Relaxed crystal structures

ScSiBi4 (P4/nmm), relaxed in r2SCAN+rVV10:
{"group": "P4/nmm", "origin": 2, "cell": {"a": 4.511, "c": 17.024}, "sites": [["Sc", "2a", 0.75, 0.25, 0], ["Si", "2c", 0.25, 0.25, 0.1078], ["Bi", "2c", 0.25, 0.25, 0.2738], ["Bi", "2c", 0.25, 0.25, 0.5017], ["Bi", "2c", 0.25, 0.25, 0.6811], ["Bi", "2c", 0.25, 0.25, 0.8761]]}

ScSiBi4 (Cmcm), relaxed in r2SCAN+rVV10:
{"group": "Cmcm", "cell": {"a": 4.291, "b": 48.684, "c": 3.41}, "sites": [["Sc", "4c", 0, 0.5276, 0.25], ["Si", "4c", 0, 0.9832, 0.25], ["Bi", "4c", 0, 0.4191, 0.25], ["Bi", "4c", 0, 0.8755, 0.25], ["Bi", "4c", 0, 0.3195, 0.25], ["Bi", "4c", 0, 0.7755, 0.25]]}

ScSiBi4 (C2/m), relaxed in r2SCAN+rVV10:
{"group": "C2/m", "cell": {"a": 49.203, "b": 4.264, "c": 6.932, "beta": 93.85}, "sites": [["Si", "4i", 0.0162, 0, 0.8816], ["Si", "4i", 0.0167, 0, 0.3841], ["Sc", "4i", 0.5276, 0, 0.1379], ["Sc", "4i", 0.5272, 0, 0.6381], ["Bi", "4i", 0.5797, 0, 0.912], ["Bi", "4i", 0.5797, 0, 0.4147], ["Bi", "4i", 0.1237, 0, 0.9611], ["Bi", "4i", 0.1238, 0, 0.4096], ["Bi", "4i", 0.6784, 0, 0.9331], ["Bi", "4i", 0.6784, 0, 0.4958], ["Bi", "4i", 0.2229, 0, 0.0166], ["Bi", "4i", 0.223, 0, 0.4556]]}

ScSiBi4 (P-3), relaxed in r2SCAN+rVV10:
{"group": "P-3", "cell": {"a": 7.688, "c": 28.318}, "sites": [["Sc", "2c", 0, 0, 0.0621], ["Sc", "6g", 0.4972, 0.0012, 0.0631], ["Si", "2d", "1/3", "2/3", 0.006], ["Si", "6g", 0.1662, 0.3339, -0.0048], ["Bi", "2d", "1/3", "2/3", 0.8533], ["Bi", "6g", 0.216, 0.2942, 0.1454], ["Bi", "6g", 0.3355, 0.0015, 0.2501], ["Bi", "6g", 0.6675, -0.0022, 0.3089], ["Bi", "2c", 0, 0, 0.3971], ["Bi", "2d", "1/3", "2/3", 0.3973], ["Bi", "2d", "1/3", "2/3", 0.6025], ["Bi", "6g", 0.3335, 0.0002, 0.4558]]}

ScSiBi4 (C2/m), relaxed in r2SCAN+rVV10:
{"group": "C2/m", "cell": {"a": 147.233, "b": 4.269, "c": 6.921, "beta": 86.36}, "sites": [["Si", "4i", 0.0056, 0, 0.8673], ["Si", "4i", 0.0056, 0, 0.3676], ["Sc", "4i", 0.5092, 0, 0.1124], ["Sc", "4i", 0.5091, 0, 0.613], ["Sc", "4i", 0.0244, 0, 0.8423], ["Sc", "4i", 0.0245, 0, 0.3418], ["Si", "4i", 0.5279, 0, 0.0874], ["Si", "4i", 0.5278, 0, 0.5875], ["Si", "4i", 0.539, 0, 0.8218], ["Si", "4i", 0.5391, 0, 0.3229], ["Sc", "4i", 0.0429, 0, 0.0652], ["Sc", "4i", 0.0427, 0, 0.5696], ["Bi", "4i", 0.0604, 0, 0.7925], ["Bi", "4i", 0.0604, 0, 0.2962], ["Bi", "4i", 0.5759, 0, 0.8159], ["Bi", "4i", 0.5749, 0, 0.2669], ["Bi", "4i", 0.0925, 0, 0.7863], ["Bi", "4i", 0.0937, 0, 0.3502], ["Bi", "4i", 0.6092, 0, 0.8475], ["Bi", "4i", 0.6084, 0, 0.2901], ["Bi", "4i", 0.1249, 0, 0.8148], ["Bi", "4i", 0.1266, 0, 0.3778], ["Bi", "4i", 0.6426, 0, 0.8882], ["Bi", "4i", 0.6415, 0, 0.329], ["Bi", "4i", 0.1577, 0, 0.85], ["Bi", "4i", 0.1596, 0, 0.4112], ["Bi", "4i", 0.6759, 0, 0.9296], ["Bi", "4i", 0.6745, 0, 0.3698], ["Bi", "4i", 0.1908, 0, 0.8917], ["Bi", "4i", 0.1927, 0, 0.4515], ["Bi", "4i", 0.7093, 0, -0.0265], ["Bi", "4i", 0.7076, 0, 0.4138], ["Bi", "4i", 0.2241, 0, 0.936], ["Bi", "4i", 0.226, 0, 0.4955], ["Bi", "4i", 0.7426, 0, 0.0186], ["Bi", "4i", 0.7408, 0, 0.459]]}

ScSiBi4 (P-1), relaxed in r2SCAN+rVV10:
{"group": "P-1", "cell": {"a": 5.404, "b": 5.451, "c": 73.187, "alpha": 89.83, "beta": 89.85, "gamma": 72.96}, "sites": [["Sc", "2i", 0.0074, 0.0614, 0.4429], ["Sc", "2i", 0.1362, 0.4422, 0.5214], ["Sc", "2i", 0.1461, 0.5744, 0.4094], ["Sc", "2i", 0.2775, 0.9488, 0.4862], ["Sc", "2i", 0.4212, 0.4534, 0.4506], ["Sc", "2i", 0.4448, 0.0314, 0.5848], ["Si", "2i", 0.0404, 0.1008, 0.4053], ["Si", "2i", 0.1039, 0.408, 0.5587], ["Si", "2i", 0.2439, 0.9122, 0.5237], ["Si", "2i", 0.3207, 0.5646, 0.5835], ["Si", "2i", 0.3852, 0.4187, 0.4882], ["Si", "2i", 0.4732, 0.0744, 0.5473], ["Bi", "2i", 0.1169, 0.1095, 0.3451], ["Bi", "2i", 0.1167, 0.1422, 0.6917], ["Bi", "2i", 0.1203, 0.1176, 0.2744], ["Bi", "2i", 0.1208, 0.1142, 0.2127], ["Bi", "2i", 0.123, 0.1184, 0.1456], ["Bi", "2i", 0.1227, 0.121, 0.0172], ["Bi", "2i", 0.1243, 0.1228, 0.0811], ["Bi", "2i", 0.1244, 0.131, 0.8215], ["Bi", "2i", 0.1263, 0.127, 0.9503], ["Bi", "2i", 0.1275, 0.1326, 0.8865], ["Bi", "2i", 0.1388, 0.1451, 0.7546], ["Bi", "2i", 0.1523, 0.1425, 0.6233], ["Bi", "2i", 0.3645, 0.3434, 0.3115], ["Bi", "2i", 0.3675, 0.3604, 0.1794], ["Bi", "2i", 0.3739, 0.3748, 0.9845], ["Bi", "2i", 0.3749, 0.371, 0.1143], ["Bi", "2i", 0.3757, 0.3745, 0.0479], ["Bi", "2i", 0.3775, 0.381, 0.9184], ["Bi", "2i", 0.3765, 0.3824, 0.7904], ["Bi", "2i", 0.3774, 0.3816, 0.8532], ["Bi", "2i", 0.3775, 0.3647, 0.2431], ["Bi", "2i", 0.38, 0.3893, 0.7211], ["Bi", "2i", 0.3818, 0.3897, 0.6601], ["Bi", "2i", 0.3881, 0.3491, 0.3741]]}

ScSiBi4 (P-1), relaxed in r2SCAN+rVV10:
{"group": "P-1", "cell": {"a": 7.849, "b": 6.578, "c": 43.818, "alpha": 94.53, "beta": 90.58, "gamma": 71.92}, "sites": [["Sc", "2i", 0.9317, 0.2715, 0.0032], ["Sc", "2i", 0.4318, 0.2699, 0.0026], ["Sc", "2i", 0.0256, 0.9342, 0.0699], ["Sc", "2i", 0.5151, 0.9381, 0.0686], ["Sc", "2i", 0.6575, 0.405, 0.0656], ["Sc", "2i", 0.1546, 0.4046, 0.0684], ["Si", "2i", 0.7472, 0.0259, 0.0274], ["Si", "2i", 0.2428, 0.0291, 0.0277], ["Si", "2i", 0.8448, 0.6502, 0.04], ["Si", "2i", 0.3368, 0.6474, 0.0399], ["Si", "2i", 0.8281, 0.6708, 0.0942], ["Si", "2i", 0.3613, 0.6624, 0.0939], ["Bi", "2i", 0.7228, 0.1041, 0.1183], ["Bi", "2i", 0.225, 1.1057, 0.1228], ["Bi", "2i", 0.1288, 0.625, 0.1383], ["Bi", "2i", 0.5187, 0.5591, 0.1699], ["Bi", "2i", 0.5503, 0.0118, 0.1787], ["Bi", "2i", 0.9557, 0.3433, 0.1987], ["Bi", "2i", 0.923, -0.0991, 0.2069], ["Bi", "2i", 0.2947, 0.2268, 0.2378], ["Bi", "2i", 0.3603, 0.6575, 0.2349], ["Bi", "2i", 0.7492, -0.0256, 0.2709], ["Bi", "2i", 0.732, 0.5166, 0.2639], ["Bi", "2i", 0.1066, 0.8526, 0.3038], ["Bi", "2i", 0.1393, 0.2996, 0.3048], ["Bi", "2i", 0.5493, 0.6138, 0.3323], ["Bi", "2i", 0.5012, 0.1773, 0.3364], ["Bi", "2i", 0.8931, 0.4946, 0.3685], ["Bi", "2i", 0.9384, -0.0625, 0.3684], ["Bi", "2i", 0.3326, 0.2595, 0.4017], ["Bi", "2i", 0.301, 0.8096, 0.3998], ["Bi", "2i", 0.6884, 0.1378, 0.4348], ["Bi", "2i", 0.727, 0.5811, 0.4348], ["Bi", "2i", 0.1262, 0.8998, 0.4657], ["Bi", "2i", 0.0845, 0.4569, 0.4672], ["Bi", "2i", 0.4795, 0.7774, 0.4996]]}

ScSiBi4 (P2/c), relaxed in r2SCAN+rVV10:
{"group": "P2/c", "cell": {"a": 67.564, "b": 4.245, "c": 7.51, "beta": 91.41}, "sites": [["Si", "4g", 0.0117, -0.0003, 0.1276], ["Sc", "4g", 0.0196, 0.5, 0.8793], ["Sc", "4g", 0.0524, 0.0006, 0.137], ["Si", "4g", 0.0604, 0.5, 0.8889], ["Si", "4g", 0.0842, 0.5013, 0.1442], ["Sc", "4g", 0.0909, 0.0012, 0.3966], ["Bi", "4g", 0.1325, 0.262, 0.3731], ["Bi", "4g", 0.1583, 0.2392, 0.7087], ["Bi", "4g", 0.1965, 0.2501, 0.0519], ["Bi", "4g", 0.2222, 0.2503, 0.3876], ["Bi", "4g", 0.261, 0.2488, 0.7266], ["Bi", "4g", 0.2866, 0.2511, 0.0625], ["Bi", "4g", 0.3256, 0.2494, 0.4], ["Bi", "4g", 0.3511, 0.2505, 0.7361], ["Bi", "4g", 0.3902, 0.2497, 0.0728], ["Bi", "4g", 0.4157, 0.2502, 0.4091], ["Bi", "4g", 0.4549, 0.2499, 0.7455], ["Bi", "4g", 0.4804, 0.25, 0.0818]]}

ScSiBi4 (P21/m), relaxed in r2SCAN+rVV10:
{"group": "P2_1/m", "cell": {"a": 4.714, "b": 3.971, "c": 17.69, "beta": 88.81}, "sites": [["Si", "2e", 0.8583, 0.25, 0.0087], ["Sc", "2e", 0.3558, 0.25, 0.0931], ["Bi", "2e", 0.836, 0.75, 0.1502], ["Bi", "2e", 0.367, 0.25, 0.2762], ["Bi", "2e", 0.8265, 0.75, 0.3356], ["Bi", "2e", 0.2641, 0.25, 0.482]]}

ScSiBi4 (C2/m), relaxed in r2SCAN+rVV10:
{"group": "C2/m", "cell": {"a": 48.801, "b": 4.152, "c": 3.415, "beta": 96.14}, "sites": [["Si", "4i", 0.0157, 0, 0.7737], ["Sc", "4i", 0.5301, 0, 0.2958], ["Bi", "4i", 0.0726, 0, 0.8443], ["Bi", "4i", 0.6277, 0, 0.5251], ["Bi", "4i", 0.173, 0, 0.6495], ["Bi", "4i", 0.7276, 0, 0.411]]}

ScSiBi4 (C2/m), no spin, relaxed in r2SCAN+rVV10:
{"group": "C2/m", "cell": {"a": 50.456, "b": 4.144, "c": 6.947, "beta": 103.49}, "sites": [["Si", "4i", 0.0151, 0, 0.8996], ["Si", "4i", 0.0155, 0, 0.4024], ["Sc", "4i", 0.5297, 0, 0.1759], ["Sc", "4i", 0.5296, 0, 0.6756], ["Bi", "4i", 0.0711, 0, 1.0101], ["Bi", "4i", 0.0718, 0, 0.5082], ["Bi", "4i", 0.6267, 0, 0.8084], ["Bi", "4i", 0.6264, 0, 0.2501], ["Bi", "4i", 0.1716, 0, 0.8235], ["Bi", "4i", 0.1716, 0, 0.3841], ["Bi", "4i", 0.7274, 0, -0.007], ["Bi", "4i", 0.7273, 0, 0.4296]]}

ScSiBi4 (P-1), relaxed in r2SCAN+rVV10:
{"group": "P-1", "cell": {"a": 8.1, "b": 7.626, "c": 26.384, "alpha": 97.82, "beta": 93.92, "gamma": 61.9}, "sites": [["Si", "2i", 1.1258, 0.2003, 0.028], ["Si", "2i", 0.6254, -0.0495, 0.028], ["Si", "2i", 0.6257, 0.4506, 0.0281], ["Si", "2i", 0.125, 0.7009, 0.0281], ["Sc", "2i", 0.3761, 0.8378, 0.0562], ["Sc", "2i", 0.8765, 1.0898, 0.0577], ["Sc", "2i", -0.1242, 0.5889, 0.0568], ["Sc", "2i", 0.3758, 0.341, 0.0582], ["Bi", "2i", 1.1268, 0.2542, 0.1353], ["Bi", "2i", 0.628, 0.0024, 0.1349], ["Bi", "2i", 0.6272, 0.5063, 0.1361], ["Bi", "2i", 0.1282, 0.7551, 0.1359], ["Bi", "2i", 0.3314, -0.0765, 0.2423], ["Bi", "2i", 0.6645, 0.2617, 0.2461], ["Bi", "2i", 0.9935, 0.5946, 0.2441], ["Bi", "2i", 0.6615, -0.0538, 0.3058], ["Bi", "2i", 1.0047, 0.2757, 0.3051], ["Bi", "2i", 0.3273, 0.6158, 0.3046], ["Bi", "2i", 0.9985, -0.0316, 0.3946], ["Bi", "2i", 0.3318, 0.3014, 0.3947], ["Bi", "2i", 0.6651, 0.6358, 0.3944], ["Bi", "2i", 0.3337, -0.0125, 0.4554], ["Bi", "2i", 0.667, 0.3222, 0.4551], ["Bi", "2i", 0.9992, 0.6553, 0.4553]]}

ScSiBi4 (P-1), relaxed in r2SCAN+rVV10:
{"group": "P-1", "cell": {"a": 7.803, "b": 8.043, "c": 26.491, "alpha": 77.7, "beta": 84.07, "gamma": 60.95}, "sites": [["Sc", "2i", 0.1243, 0.4595, 0.0586], ["Sc", "2i", 0.1265, 0.0408, 0.9419], ["Sc", "2i", 0.3763, 0.9582, 0.0596], ["Sc", "2i", 0.3747, 0.5419, 0.9412], ["Si", "2i", -0.0004, 0.7684, 0.9744], ["Si", "2i", 0.2498, 0.7324, 0.0255], ["Si", "2i", 0.2499, 0.2677, 0.9748], ["Si", "2i", 0.4997, 0.2326, 0.0251], ["Bi", "2i", 0.0005, 0.8439, 0.868], ["Bi", "2i", 0.149, 0.1507, 0.7597], ["Bi", "2i", 0.15, 0.8669, 0.6963], ["Bi", "2i", 0.1581, 0.592, 0.6061], ["Bi", "2i", 0.164, 0.3014, 0.5449], ["Bi", "2i", 0.1701, 0.0323, 0.4549], ["Bi", "2i", 0.1739, 0.7412, 0.3941], ["Bi", "2i", 0.1774, 0.4766, 0.304], ["Bi", "2i", 0.2487, 0.658, 0.1318], ["Bi", "2i", 0.1858, 0.1837, 0.2429], ["Bi", "2i", 0.2503, 0.3445, 0.8672], ["Bi", "2i", 0.4787, 0.487, 0.7564], ["Bi", "2i", 0.4842, 0.1928, 0.6966], ["Bi", "2i", 0.4919, 0.9251, 0.6061], ["Bi", "2i", 0.4982, 0.1589, 0.1326], ["Bi", "2i", 0.4959, 0.6347, 0.5452]]}
